Relaxed structures: Cmcm CrB(010) on Fm-3m TiN(100)

5 cells of CrB(010) on 5 of TiN(100), with [20-1] along [01-3]; the film is strained by +3.2% and +3.0% in the plane and −1.2% along its normal. The learned potential PET-MAD placed the film on the substrate, for up to three pairs of terminations. DFT then relaxed up to 6 Å on each side of the interface, with the rest of the substrate held and the rest of the film rigid, and the same atoms of each slab alone.

The interface (30 B, 30 Cr, 30 N and 30 Ti atoms), relaxed in r2SCAN+rVV10:
120
Lattice="2.9929 5.9858 0 -5.9858 2.9929 0 0 0 35.84" pbc="T T F"
N -5.984 2.993 6.705
N -2.991 2.993 6.705
N 0.001 2.993 6.705
N -2.991 5.985 6.705
N 0.001 5.985 6.705
Ti -1.496 1.494 6.888
Ti -4.489 4.487 6.888
Ti -1.496 4.487 6.888
Ti 1.497 4.487 6.888
Ti -1.496 7.48 6.888
N -1.497 1.495 8.869
Ti -2.995 2.991 8.889
Ti -0.002 2.991 8.889
N -4.49 4.488 8.869
N -1.497 4.488 8.869
N 1.496 4.488 8.869
Ti -2.995 5.984 8.889
Ti -0.002 5.984 8.889
Ti 2.991 5.984 8.889
N -1.497 7.481 8.869
Ti -1.499 1.496 10.969
N -2.993 2.992 10.998
N 0 2.992 10.998
Ti -4.492 4.489 10.969
Ti -1.499 4.489 10.969
Ti 1.494 4.489 10.969
N -2.993 5.984 10.998
N 0 5.985 10.998
N 2.992 5.984 10.998
Ti -1.499 7.482 10.969
Ti -0.015 0.017 13.115
N -1.508 1.508 13.095
Ti -3.018 2.995 13.109
Ti -0.01 2.991 13.105
N -4.497 4.502 13.092
N -1.509 4.502 13.062
N 1.484 4.499 13.098
Ti -3.007 6.016 13.094
Ti 0.009 5.992 13.096
N -1.509 7.491 13.103
N -0.015 0.019 15.248
Ti -1.523 1.537 15.209
N -3.02 3.008 15.233
N -0.013 3.014 15.21
Ti -4.47 4.51 15.207
Ti -1.528 4.529 15.186
Ti 1.473 4.507 15.207
N -0.022 6.015 15.223
Ti -1.54 7.488 15.233
N -3.022 6.017 15.25
N -1.512 4.508 17.113
Ti -0.07 0.125 17.334
Ti -3.038 3.01 17.312
Ti -0.051 3.032 17.273
Ti -0.025 5.973 17.332
N -1.534 1.587 17.368
N -4.443 4.528 17.367
N 1.406 4.504 17.383
Ti -3.024 6.072 17.434
N -1.515 7.462 17.426
Cr -1.607 2.126 19.415
Cr 0.799 4.09 19.453
Cr -3.565 4.62 19.456
Cr -1.12 6.508 19.499
Cr -2.799 8.744 19.669
B 0.42 1.926 20.049
B -1.366 4.327 19.993
B 1.026 6.11 20.036
B -3.182 6.686 20.05
B -3.699 2.557 20.058
B -0.466 3.14 20.994
B -2.27 5.499 21.02
B 0.152 7.321 21.026
B -4.637 3.738 21.085
B 1.909 4.912 21.081
Cr -0.78 1.056 21.69
Cr -2.528 3.437 21.661
Cr -0.18 5.213 21.665
Cr -4.373 5.819 21.671
Cr -1.943 7.584 21.712
Cr -0.468 3.128 23.282
Cr -4.655 3.72 23.296
Cr 1.929 4.927 23.295
Cr -2.26 5.524 23.286
Cr 0.13 7.316 23.286
B -0.765 1.032 23.895
B -2.561 3.427 23.895
B -0.167 5.222 23.895
B -4.357 5.821 23.895
B -1.963 7.617 23.895
B -1.664 2.23 24.904
B 0.731 4.026 24.904
B -3.46 4.624 24.904
B -1.065 6.42 24.904
B -2.861 8.815 24.904
Cr 0.432 1.932 25.504
Cr -3.758 2.53 25.504
Cr -1.364 4.326 25.504
Cr 1.03 6.122 25.504
Cr -3.16 6.721 25.504
Cr -1.661 2.228 27.116
Cr 0.733 4.024 27.116
Cr -3.457 4.623 27.116
Cr -1.062 6.418 27.116
Cr -2.858 8.813 27.116
B 0.431 1.929 27.725
B -3.759 2.527 27.725
B -1.364 4.323 27.725
B 1.03 6.119 27.725
B -3.16 6.718 27.725
B -0.468 3.127 28.805
B -4.658 3.725 28.805
B 1.926 4.922 28.805
B -2.264 5.521 28.805
B 0.13 7.317 28.805
Cr -0.767 1.033 29.211
Cr -2.563 3.427 29.211
Cr -0.169 5.223 29.211
Cr -4.359 5.822 29.211
Cr -1.965 7.618 29.211

The strained slab of Cmcm CrB(010) alone (30 B and 30 Cr atoms), relaxed in r2SCAN+rVV10:
60
Lattice="2.9929 5.9858 0 -5.9858 2.9929 0 0 0 23.04" pbc="T T F"
Cr -1.786 2.384 6.735
Cr 0.608 4.18 6.735
Cr -3.582 4.779 6.735
Cr -1.188 6.574 6.735
Cr -2.983 8.969 6.735
B 0.309 2.085 7.091
B -3.881 2.683 7.091
B -1.487 4.479 7.091
B 0.908 6.275 7.091
B -3.282 6.873 7.091
B -0.589 3.282 8.182
B -4.779 3.88 8.182
B 1.805 5.078 8.182
B -2.385 5.676 8.182
B 0.01 7.472 8.182
Cr -0.888 1.187 8.805
Cr -2.684 3.581 8.805
Cr -0.289 5.377 8.805
Cr -4.48 5.975 8.805
Cr -2.085 7.771 8.805
Cr -0.589 3.282 10.417
Cr -4.779 3.881 10.417
Cr 1.805 5.078 10.417
Cr -2.385 5.676 10.417
Cr 0.01 7.472 10.417
B -0.888 1.187 11.017
B -2.684 3.581 11.017
B -0.289 5.377 11.017
B -4.48 5.975 11.017
B -2.085 7.771 11.017
B -1.787 2.385 12.026
B 0.608 4.18 12.026
B -3.582 4.779 12.026
B -1.188 6.575 12.026
B -2.984 8.969 12.026
Cr 0.309 2.086 12.626
Cr -3.881 2.685 12.626
Cr -1.487 4.481 12.626
Cr 0.908 6.276 12.626
Cr -3.282 6.875 12.626
Cr -1.784 2.383 14.238
Cr 0.611 4.179 14.238
Cr -3.579 4.777 14.238
Cr -1.185 6.573 14.238
Cr -2.981 8.967 14.238
B 0.309 2.083 14.847
B -3.882 2.682 14.847
B -1.487 4.478 14.847
B 0.907 6.273 14.847
B -3.283 6.872 14.847
B -0.591 3.281 15.926
B -4.781 3.88 15.926
B 1.804 5.077 15.926
B -2.387 5.675 15.926
B 0.008 7.471 15.926
Cr -0.89 1.188 16.333
Cr -2.686 3.582 16.333
Cr -0.292 5.378 16.333
Cr -4.482 5.976 16.333
Cr -2.087 7.772 16.333

The interface (30 B, 30 Cr, 30 N and 30 Ti atoms), relaxed in r2SCAN+rVV10:
120
Lattice="2.9929 5.9858 0 -5.9858 2.9929 0 0 0 36" pbc="T T F"
N -5.984 2.993 6.547
N -2.991 2.993 6.547
N 0.001 2.993 6.547
N -2.991 5.985 6.547
N 0.001 5.985 6.547
Ti -1.496 1.494 6.729
Ti -4.489 4.487 6.729
Ti -1.496 4.487 6.729
Ti 1.497 4.487 6.729
Ti -1.496 7.48 6.729
N -1.497 1.495 8.71
Ti -2.995 2.991 8.73
Ti -0.002 2.991 8.73
N -4.49 4.488 8.71
N -1.497 4.488 8.71
N 1.496 4.488 8.71
Ti -2.995 5.984 8.73
Ti -0.002 5.984 8.73
Ti 2.991 5.984 8.73
N -1.497 7.481 8.71
Ti -1.499 1.496 10.81
N -2.993 2.992 10.84
N 0 2.992 10.84
Ti -4.492 4.489 10.81
Ti -1.499 4.489 10.81
Ti 1.494 4.489 10.81
N -2.993 5.984 10.84
N 0 5.985 10.84
N 2.992 5.984 10.84
Ti -1.499 7.482 10.81
Ti -0.006 0.007 12.945
N -1.5 1.498 12.919
Ti -2.987 2.987 12.938
Ti -0.007 3 12.93
N -4.492 4.488 12.916
N -1.498 4.49 12.949
N 1.493 4.49 12.945
Ti 0.001 5.978 12.948
N -1.497 7.482 12.948
Ti -2.997 5.988 12.963
Ti -4.509 4.498 15.035
Ti -1.495 1.511 15.066
N -3 2.994 15.089
N -0.006 3.009 15.055
Ti -1.497 4.483 15.062
Ti 1.487 4.493 15.054
N -2.995 5.986 15.079
N -0.002 5.98 15.106
Ti -1.481 7.472 15.083
N -2.991 8.972 15.08
N -1.472 1.519 17.014
N -4.521 4.518 17.012
N -1.496 7.44 17.141
N -1.561 4.509 17.233
N 1.55 4.505 17.226
Ti -3.083 5.948 17.191
Ti 0.021 0.101 17.266
Ti -2.962 2.968 17.349
Ti 0.037 5.924 17.39
Ti -0.007 3.047 17.544
B -1.566 7.358 18.641
B -4.112 5.322 19.335
B -0.516 0.561 19.45
B 0.057 4.705 19.421
Cr -1.993 4.911 19.448
B -2.283 2.867 19.47
Cr 2.09 4.458 19.455
Cr -4.415 3.224 19.804
Cr 0.354 6.845 19.796
Cr -0.183 2.59 19.886
Cr -1.699 7.132 21.34
Cr 0.09 4.73 21.446
Cr -4.063 5.334 21.414
Cr -0.512 0.501 21.467
Cr -2.303 2.955 21.473
B -0.195 2.624 22.039
B -4.401 3.236 22.01
B 2.179 4.423 21.982
B -1.992 5.027 21.981
B 0.388 6.825 22.013
B 0.698 1.435 23.026
B -3.509 2.028 23.007
B -1.095 3.841 23.034
B 1.282 5.613 23.031
B -2.887 6.23 22.984
Cr -1.408 1.734 23.644
Cr 1.011 3.518 23.635
Cr -3.199 4.138 23.636
Cr -0.821 5.947 23.622
Cr -2.59 8.295 23.624
Cr 0.693 1.436 25.247
Cr -3.497 2.034 25.247
Cr -1.102 3.83 25.247
Cr 1.292 5.626 25.247
Cr -2.898 6.224 25.247
B -1.403 1.735 25.843
B 0.991 3.53 25.843
B -3.199 4.129 25.843
B -0.804 5.925 25.843
B -2.6 8.319 25.843
B -0.506 0.537 26.904
B -2.302 2.931 26.904
B 0.093 4.727 26.904
B -4.097 5.326 26.904
B -1.703 7.121 26.904
Cr -0.206 2.631 27.422
Cr -4.396 3.23 27.422
Cr 2.188 4.427 27.422
Cr -2.002 5.026 27.422
Cr 0.392 6.821 27.422
Cr -0.505 0.538 29.158
Cr -2.301 2.932 29.158
Cr 0.094 4.728 29.158
Cr -4.096 5.327 29.158
Cr -1.702 7.122 29.158
B -0.206 2.632 29.476
B -4.396 3.231 29.476
B 2.188 4.428 29.476
B -2.002 5.026 29.476
B 0.392 6.822 29.476

The strained slab of Cmcm CrB(010) alone (30 B and 30 Cr atoms), relaxed in r2SCAN+rVV10:
60
Lattice="2.9929 5.9858 0 -5.9858 2.9929 0 0 0 24" pbc="T T F"
B -0.505 0.546 6.924
B -2.301 2.94 6.924
B 0.093 4.736 6.924
B -4.097 5.334 6.924
B -1.703 7.13 6.924
Cr -0.206 2.641 7.307
Cr -4.396 3.239 7.307
Cr 2.188 4.436 7.307
Cr -2.002 5.035 7.307
Cr 0.393 6.831 7.307
Cr -0.505 0.545 8.999
Cr -2.301 2.94 8.999
Cr 0.093 4.735 8.999
Cr -4.097 5.334 8.999
Cr -1.703 7.13 8.999
B -0.206 2.64 9.568
B -4.396 3.239 9.568
B 2.188 4.436 9.568
B -2.002 5.035 9.568
B 0.392 6.83 9.568
B 0.692 1.443 10.588
B -3.498 2.042 10.588
B -1.104 3.838 10.588
B 1.29 5.633 10.588
B -2.9 6.232 10.588
Cr -1.403 1.742 11.193
Cr 0.991 3.538 11.193
Cr -3.199 4.137 11.193
Cr -0.805 5.933 11.193
Cr -2.601 8.327 11.193
Cr 0.692 1.443 12.811
Cr -3.498 2.042 12.811
Cr -1.104 3.838 12.811
Cr 1.291 5.633 12.811
Cr -2.899 6.232 12.811
B -1.404 1.742 13.407
B 0.99 3.538 13.407
B -3.2 4.137 13.407
B -0.805 5.933 13.407
B -2.601 8.327 13.407
B -0.507 0.545 14.467
B -2.303 2.939 14.467
B 0.091 4.735 14.467
B -4.099 5.333 14.467
B -1.704 7.129 14.467
Cr -0.207 2.639 14.986
Cr -4.397 3.238 14.986
Cr 2.187 4.435 14.986
Cr -2.003 5.033 14.986
Cr 0.391 6.829 14.986
Cr -0.506 0.546 16.722
Cr -2.302 2.94 16.722
Cr 0.093 4.736 16.722
Cr -4.097 5.334 16.722
Cr -1.703 7.13 16.722
B -0.207 2.64 17.039
B -4.397 3.238 17.039
B 2.187 4.435 17.039
B -2.003 5.034 17.039
B 0.391 6.83 17.039
